Relaxed surfaces of Zr8C3O2 (C2/m)

Miller indices refer to the conventional cell with roughly a = 10.8 Å, b = 6.6 Å, c = 5.7 Å, beta = 91.0°. A slab's termination, or an adsorbate's site, needn't be the most stable one. Unless it was free, the lattice is the bulk crystal's, which may come from another functional.

A (100) slab (6 C, 4 O and 16 Zr atoms), relaxed in RPBE:
26
Lattice="5.7088 0 0 0 6.6344 0 0 0 25.578" pbc="T T F"
O 5.606 0 7.841
Zr 0.853 1.661 8.776
Zr 0.853 4.973 8.776
Zr 3.787 0 8.864
Zr 3.63 3.317 8.868
C 5.581 3.317 10.013
C 2.74 1.683 10.099
C 2.74 4.952 10.099
Zr 1.816 0 11.359
Zr 4.627 1.696 11.415
Zr 1.742 3.317 11.367
Zr 4.627 4.939 11.415
O 5.637 0 12.679
O 5.665 3.317 12.899
Zr 3.851 0 14.211
Zr 0.966 1.622 14.163
Zr 3.777 3.317 14.219
Zr 0.966 5.013 14.163
C 2.853 1.635 15.479
C 2.853 5 15.479
C 0.012 0 15.565
Zr 1.963 0 16.71
Zr 1.806 3.317 16.714
Zr 4.739 1.656 16.802
Zr 4.739 4.979 16.802
O 5.696 3.317 17.736

A (100) slab with H added as an adsorbate (12 C, 1 H, 8 O and 32 Zr atoms), relaxed in RPBE with the first 26 atoms held:
53
Lattice="5.7088 6.6344 0 -5.7088 6.6344 0 0 0 25.578" pbc="T T F"
O -0.103 6.634 6.591
O 5.606 6.634 6.591
Zr 0.853 1.661 7.526
Zr 0.853 4.973 7.526
Zr 0.853 8.296 7.526
Zr 0.853 11.607 7.526
Zr -2.079 3.317 7.618
Zr -1.922 6.634 7.614
Zr 3.787 6.634 7.614
Zr -2.079 9.952 7.618
C -0.128 3.317 8.763
C -2.969 4.952 8.849
C 2.74 4.952 8.849
C -2.969 8.317 8.849
C 2.74 8.317 8.849
C -0.128 9.952 8.763
Zr 1.742 3.317 10.117
Zr -3.893 6.634 10.109
Zr 1.816 6.634 10.109
Zr 1.742 9.952 10.117
Zr -1.082 1.696 10.165
Zr -1.082 4.939 10.165
Zr -1.082 8.33 10.165
Zr -1.082 11.573 10.165
O -0.072 6.634 11.429
O 5.637 6.634 11.429
O -0.044 3.318 11.651
O -0.044 9.951 11.651
Zr 0.969 1.625 12.911
Zr 0.968 5.012 12.921
Zr 0.968 8.257 12.921
Zr 0.97 11.644 12.91
Zr -1.931 3.314 12.97
Zr -1.848 6.635 12.961
Zr 3.856 6.634 12.961
Zr -1.932 9.955 12.969
C -2.85 5.003 14.224
C 2.857 5.006 14.23
C -2.85 8.266 14.224
C 2.858 8.263 14.23
C -5.706 6.634 14.313
C 0.016 6.635 14.328
Zr -3.747 6.635 15.433
Zr 1.825 3.321 15.46
Zr 1.975 6.634 15.462
Zr 1.826 9.947 15.46
Zr -0.971 1.648 15.565
Zr -0.96 4.954 15.554
Zr -0.96 8.316 15.554
Zr -0.971 11.62 15.565
O 0.008 3.309 16.486
H -1.824 6.635 16.497
O 0.009 9.961 16.486

A (100) slab with H added as an adsorbate (12 C, 1 H, 8 O and 32 Zr atoms), relaxed in RPBE with the first 26 atoms held:
53
Lattice="5.7088 6.6344 0 -5.7088 6.6344 0 0 0 25.578" pbc="T T F"
O -0.103 6.634 6.591
O 5.606 6.634 6.591
Zr 0.853 1.661 7.526
Zr 0.853 4.973 7.526
Zr 0.853 8.296 7.526
Zr 0.853 11.607 7.526
Zr -2.079 3.317 7.618
Zr -1.922 6.634 7.614
Zr 3.787 6.634 7.614
Zr -2.079 9.952 7.618
C -0.128 3.317 8.763
C -2.969 4.952 8.849
C 2.74 4.952 8.849
C -2.969 8.317 8.849
C 2.74 8.317 8.849
C -0.128 9.952 8.763
Zr 1.742 3.317 10.117
Zr -3.893 6.634 10.109
Zr 1.816 6.634 10.109
Zr 1.742 9.952 10.117
Zr -1.082 1.696 10.165
Zr -1.082 4.939 10.165
Zr -1.082 8.33 10.165
Zr -1.082 11.573 10.165
O -0.072 6.634 11.429
O 5.637 6.634 11.429
O -0.039 3.314 11.648
O -0.044 9.951 11.649
Zr 0.969 1.618 12.92
Zr 0.97 5.017 12.91
Zr 0.963 8.256 12.909
Zr 0.961 11.64 12.913
Zr -1.923 3.312 12.962
Zr -1.861 6.646 12.952
Zr 3.85 6.64 12.967
Zr -1.927 9.951 12.973
C -2.846 5.004 14.161
C 2.849 5.004 14.232
C -2.863 8.272 14.243
C 2.837 8.277 14.247
C -5.69 6.632 14.335
C 0.012 6.612 14.321
Zr -0.963 1.666 15.54
Zr 1.797 3.326 15.451
Zr -3.719 6.584 15.471
Zr 1.957 6.636 15.461
Zr -0.947 8.312 15.523
Zr 1.853 9.994 15.478
Zr -0.971 11.598 15.542
Zr -1.024 4.993 15.567
O -0.007 3.304 16.481
O -0.007 9.959 16.482
H -2.911 4.924 16.709

A (100) slab with N added as an adsorbate (12 C, 1 N, 8 O and 32 Zr atoms), relaxed in RPBE with the first 26 atoms held:
53
Lattice="5.7088 6.6344 0 -5.7088 6.6344 0 0 0 25.578" pbc="T T F"
O -0.103 6.634 6.591
O 5.606 6.634 6.591
Zr 0.853 1.661 7.526
Zr 0.853 4.973 7.526
Zr 0.853 8.296 7.526
Zr 0.853 11.607 7.526
Zr -2.079 3.317 7.618
Zr -1.922 6.634 7.614
Zr 3.787 6.634 7.614
Zr -2.079 9.952 7.618
C -0.128 3.317 8.763
C -2.969 4.952 8.849
C 2.74 4.952 8.849
C -2.969 8.317 8.849
C 2.74 8.317 8.849
C -0.128 9.952 8.763
Zr 1.742 3.317 10.117
Zr -3.893 6.634 10.109
Zr 1.816 6.634 10.109
Zr 1.742 9.952 10.117
Zr -1.082 1.696 10.165
Zr -1.082 4.939 10.165
Zr -1.082 8.33 10.165
Zr -1.082 11.573 10.165
O -0.072 6.634 11.429
O 5.637 6.634 11.429
O -0.04 3.313 11.646
O -0.04 9.956 11.646
Zr 0.965 1.617 12.937
Zr 0.964 5.015 12.899
Zr -1.868 6.634 12.944
Zr 0.964 8.253 12.899
Zr 0.965 11.651 12.937
Zr -1.929 3.323 12.965
Zr 3.85 6.634 12.953
Zr -1.929 9.946 12.965
C 2.844 4.999 14.207
C 2.844 8.27 14.207
C -2.846 5 14.258
C -0.003 6.634 14.341
C 5.694 6.634 14.341
C -2.846 8.269 14.258
Zr 1.764 3.342 15.43
Zr 1.977 6.634 15.443
Zr 1.764 9.927 15.43
Zr -0.994 1.666 15.54
Zr -3.692 6.634 15.535
Zr -0.994 11.603 15.54
Zr -1.031 5.058 15.652
Zr -1.031 8.211 15.652
O -0.014 3.293 16.49
O -0.014 9.976 16.49
N -1.885 6.634 16.693

A (100) slab (6 C, 4 O and 16 Zr atoms), relaxed in r2SCAN:
26
Lattice="5.6715 0 0 0 6.5877 0 0 0 25.5013" pbc="T T F"
O 5.599 0 7.856
Zr 0.856 1.658 8.766
Zr 0.856 4.929 8.766
Zr 3.793 0 8.864
Zr 3.615 3.294 8.859
C 5.552 3.294 9.997
C 2.73 1.671 10.078
C 2.73 4.917 10.078
Zr 1.802 0 11.34
Zr 4.609 1.682 11.4
Zr 1.739 3.294 11.354
Zr 4.609 4.906 11.4
O 5.605 0 12.649
O 5.629 3.294 12.852
Zr 3.823 0 14.147
Zr 0.954 1.612 14.102
Zr 0.954 4.976 14.102
Zr 3.76 3.294 14.162
C 2.832 1.623 15.423
C 2.832 4.965 15.423
C 0.011 0 15.504
Zr 1.948 0 16.642
Zr 1.769 3.294 16.637
Zr 4.707 1.635 16.735
Zr 4.707 4.952 16.735
O 5.636 3.294 17.645

A (100) slab with H added as an adsorbate (12 C, 1 H, 8 O and 32 Zr atoms), relaxed in r2SCAN with the first 26 atoms held:
53
Lattice="5.6715 6.5877 0 -5.6715 6.5877 0 0 0 25.5013" pbc="T T F"
O -0.073 6.588 6.606
O 5.599 6.588 6.606
Zr 0.856 1.658 7.516
Zr 0.856 4.929 7.516
Zr 0.856 8.246 7.516
Zr 0.856 11.517 7.516
Zr -2.057 3.294 7.609
Zr -1.878 6.588 7.614
Zr 3.793 6.588 7.614
Zr -2.057 9.882 7.609
C -0.119 3.294 8.747
C -0.119 9.882 8.747
C -2.941 4.917 8.828
C 2.73 4.917 8.828
C -2.941 8.259 8.828
C 2.73 8.259 8.828
Zr -1.063 1.682 10.15
Zr 1.739 3.294 10.104
Zr -1.063 4.906 10.15
Zr -3.869 6.588 10.09
Zr 1.802 6.588 10.09
Zr -1.063 8.27 10.15
Zr 1.739 9.882 10.104
Zr -1.063 11.494 10.15
O -0.066 6.588 11.399
O 5.605 6.588 11.399
O -0.046 3.295 11.603
O -0.046 9.88 11.603
Zr 0.954 1.616 12.848
Zr 0.954 11.56 12.848
Zr -1.909 3.291 12.915
Zr 0.956 4.973 12.856
Zr -1.839 6.588 12.899
Zr 3.83 6.588 12.902
Zr 0.956 8.202 12.856
Zr -1.909 9.885 12.915
C -2.839 4.973 14.162
C 2.836 4.978 14.168
C -2.839 8.202 14.162
C 2.836 8.198 14.168
C -5.67 6.588 14.26
C 0.013 6.588 14.272
Zr 1.816 3.303 15.388
Zr -3.726 6.588 15.364
Zr 1.959 6.588 15.391
Zr 1.816 9.873 15.388
Zr -0.969 1.64 15.508
Zr -0.957 4.911 15.486
Zr -0.957 8.264 15.486
Zr -0.969 11.536 15.508
O 0.014 3.283 16.394
H -1.813 6.588 16.418
O 0.014 9.892 16.394

A (100) slab with H added as an adsorbate (12 C, 1 H, 8 O and 32 Zr atoms), relaxed in r2SCAN with the first 26 atoms held:
53
Lattice="5.6715 6.5877 0 -5.6715 6.5877 0 0 0 25.5013" pbc="T T F"
O -0.073 6.588 6.606
O 5.599 6.588 6.606
Zr 0.856 1.658 7.516
Zr 0.856 4.929 7.516
Zr 0.856 8.246 7.516
Zr 0.856 11.517 7.516
Zr -2.057 3.294 7.609
Zr -1.878 6.588 7.614
Zr 3.793 6.588 7.614
Zr -2.057 9.882 7.609
C -0.119 3.294 8.747
C -0.119 9.882 8.747
C -2.941 4.917 8.828
C 2.73 4.917 8.828
C -2.941 8.259 8.828
C 2.73 8.259 8.828
Zr -1.063 1.682 10.15
Zr 1.739 3.294 10.104
Zr -1.063 4.906 10.15
Zr -3.869 6.588 10.09
Zr 1.802 6.588 10.09
Zr -1.063 8.27 10.15
Zr 1.739 9.882 10.104
Zr -1.063 11.494 10.15
O -0.066 6.588 11.399
O 5.605 6.588 11.399
O -0.039 3.291 11.6
O -0.044 9.881 11.601
Zr 0.958 4.98 12.847
Zr 0.952 8.2 12.845
Zr 0.959 1.609 12.859
Zr -1.901 3.289 12.904
Zr -1.851 6.598 12.888
Zr 3.823 6.593 12.904
Zr -1.904 9.881 12.918
Zr 0.95 11.558 12.85
C -2.83 4.972 14.1
C 2.828 4.971 14.176
C -2.846 8.212 14.189
C 2.816 8.218 14.188
C -5.654 6.586 14.276
C 0.011 6.561 14.261
Zr 1.766 3.302 15.375
Zr -3.695 6.535 15.406
Zr 1.944 6.591 15.392
Zr 1.824 9.924 15.399
Zr -0.958 1.65 15.47
Zr -1.024 4.961 15.504
Zr -0.943 8.242 15.454
Zr -0.964 11.519 15.471
O -0.023 3.288 16.391
O -0.017 9.885 16.39
H -2.911 4.865 16.631

A (100) slab with N added as an adsorbate (12 C, 1 N, 8 O and 32 Zr atoms), relaxed in r2SCAN with the first 26 atoms held:
53
Lattice="5.6715 6.5877 0 -5.6715 6.5877 0 0 0 25.5013" pbc="T T F"
O -0.073 6.588 6.606
O 5.599 6.588 6.606
Zr 0.856 1.658 7.516
Zr 0.856 4.929 7.516
Zr 0.856 8.246 7.516
Zr 0.856 11.517 7.516
Zr -2.057 3.294 7.609
Zr -1.878 6.588 7.614
Zr 3.793 6.588 7.614
Zr -2.057 9.882 7.609
C -0.119 3.294 8.747
C -0.119 9.882 8.747
C -2.941 4.917 8.828
C 2.73 4.917 8.828
C -2.941 8.259 8.828
C 2.73 8.259 8.828
Zr -1.063 1.682 10.15
Zr 1.739 3.294 10.104
Zr -1.063 4.906 10.15
Zr -3.869 6.588 10.09
Zr 1.802 6.588 10.09
Zr -1.063 8.27 10.15
Zr 1.739 9.882 10.104
Zr -1.063 11.494 10.15
O -0.066 6.588 11.399
O 5.605 6.588 11.399
O -0.04 3.288 11.599
O -0.04 9.888 11.599
Zr 0.95 4.977 12.833
Zr 0.95 8.198 12.833
Zr 0.952 1.609 12.873
Zr -1.909 3.3 12.906
Zr -1.859 6.588 12.877
Zr 3.821 6.588 12.889
Zr -1.909 9.876 12.906
Zr 0.952 11.566 12.873
C 2.82 4.966 14.143
C 2.82 8.209 14.143
C -2.829 4.966 14.204
C -2.829 8.209 14.204
C -0.006 6.588 14.284
C 5.655 6.588 14.281
Zr 1.741 3.323 15.353
Zr 1.964 6.588 15.373
Zr 1.741 9.852 15.353
Zr -0.993 1.653 15.472
Zr -3.673 6.588 15.463
Zr -0.993 11.522 15.472
Zr -1.024 5.02 15.576
Zr -1.024 8.155 15.576
O -0.023 3.272 16.396
O -0.023 9.904 16.396
N -1.875 6.588 16.604
